Relaxed structures: Pca21 HfO2(100) on Pmc21 ScAlN2(010) [wurtzite (10-10)]

2 cells of HfO2(100) on 3 of ScAlN2(010), with [010] along [001]; the film is strained by −1.1% and −1.6% in the plane and +1.2% along its normal. The learned potential PET-MAD placed the film on the substrate, for up to three pairs of terminations. DFT then relaxed up to 6 Å on each side of the interface, with the rest of the substrate held and the rest of the film rigid, and the same atoms of each slab alone.

The strained slab of Pca21 HfO2(100) alone (28 Hf and 56 O atoms), relaxed in r2SCAN+rVV10:
84
Lattice="0 4.9339 0 -9.9652 0 0 0 0 32" pbc="T T F"
O -8.693 4.029 6.966
O -3.71 4.028 6.966
O -6.402 1.62 7.163
O -1.42 1.62 7.163
Hf -4.99 2.858 7.905
Hf -0.008 2.858 7.905
Hf -7.549 0.301 8.111
Hf -2.566 0.301 8.111
O -9.109 1.356 8.797
O -4.126 1.355 8.797
O -6.223 3.939 9.059
O -1.241 3.939 9.059
O -8.725 3.919 9.58
O -3.742 3.918 9.58
O -6.701 1.319 9.94
O -1.718 1.319 9.94
Hf -5 0.287 10.525
Hf -0.018 0.287 10.525
Hf -7.513 2.893 10.864
Hf -2.53 2.893 10.864
O -9.268 1.923 11.427
O -4.285 1.923 11.427
O -6.242 4.239 11.869
O -1.259 4.239 11.869
O -8.739 4.257 12.164
O -3.757 4.257 12.164
O -6.814 1.936 12.657
O -1.831 1.936 12.657
Hf -5.003 2.912 13.178
Hf -0.02 2.912 13.178
Hf -7.493 0.259 13.536
Hf -2.511 0.259 13.536
O -9.32 1.217 14.051
O -4.337 1.217 14.051
O -6.246 3.836 14.594
O -1.263 3.836 14.594
O -8.737 3.836 14.765
O -3.755 3.836 14.765
O -6.828 1.216 15.308
O -1.846 1.216 15.308
Hf -5.002 0.259 15.823
Hf -0.019 0.259 15.823
Hf -7.494 2.911 16.179
Hf -2.511 2.911 16.179
O -9.304 1.937 16.7
O -4.322 1.937 16.7
O -6.237 4.255 17.24
O -1.255 4.255 17.24
O -8.729 4.255 17.406
O -3.746 4.255 17.406
O -6.814 1.936 17.945
O -1.831 1.936 17.945
Hf -5.003 2.912 18.466
Hf -0.02 2.912 18.466
Hf -7.493 0.259 18.824
Hf -2.511 0.259 18.824
O -9.32 1.217 19.338
O -4.337 1.217 19.338
O -6.253 3.845 19.838
O -1.27 3.845 19.838
O -8.74 3.854 20.136
O -3.758 3.854 20.136
O -6.779 1.247 20.575
O -1.796 1.247 20.575
Hf -5.03 0.269 21.14
Hf -0.048 0.269 21.14
Hf -7.501 2.879 21.479
Hf -2.518 2.879 21.479
O -9.188 1.834 22.076
O -4.205 1.834 22.076
O -6.236 4.174 22.426
O -1.253 4.174 22.426
O -8.725 4.157 22.943
O -3.743 4.157 22.943
O -6.628 1.811 23.213
O -1.645 1.811 23.213
Hf -5.068 2.864 23.896
Hf -0.085 2.864 23.896
Hf -7.502 0.308 24.104
Hf -2.519 0.308 24.104
O -8.899 1.548 24.86
O -3.917 1.548 24.86
O -6.213 4.073 25.042
O -1.231 4.073 25.042
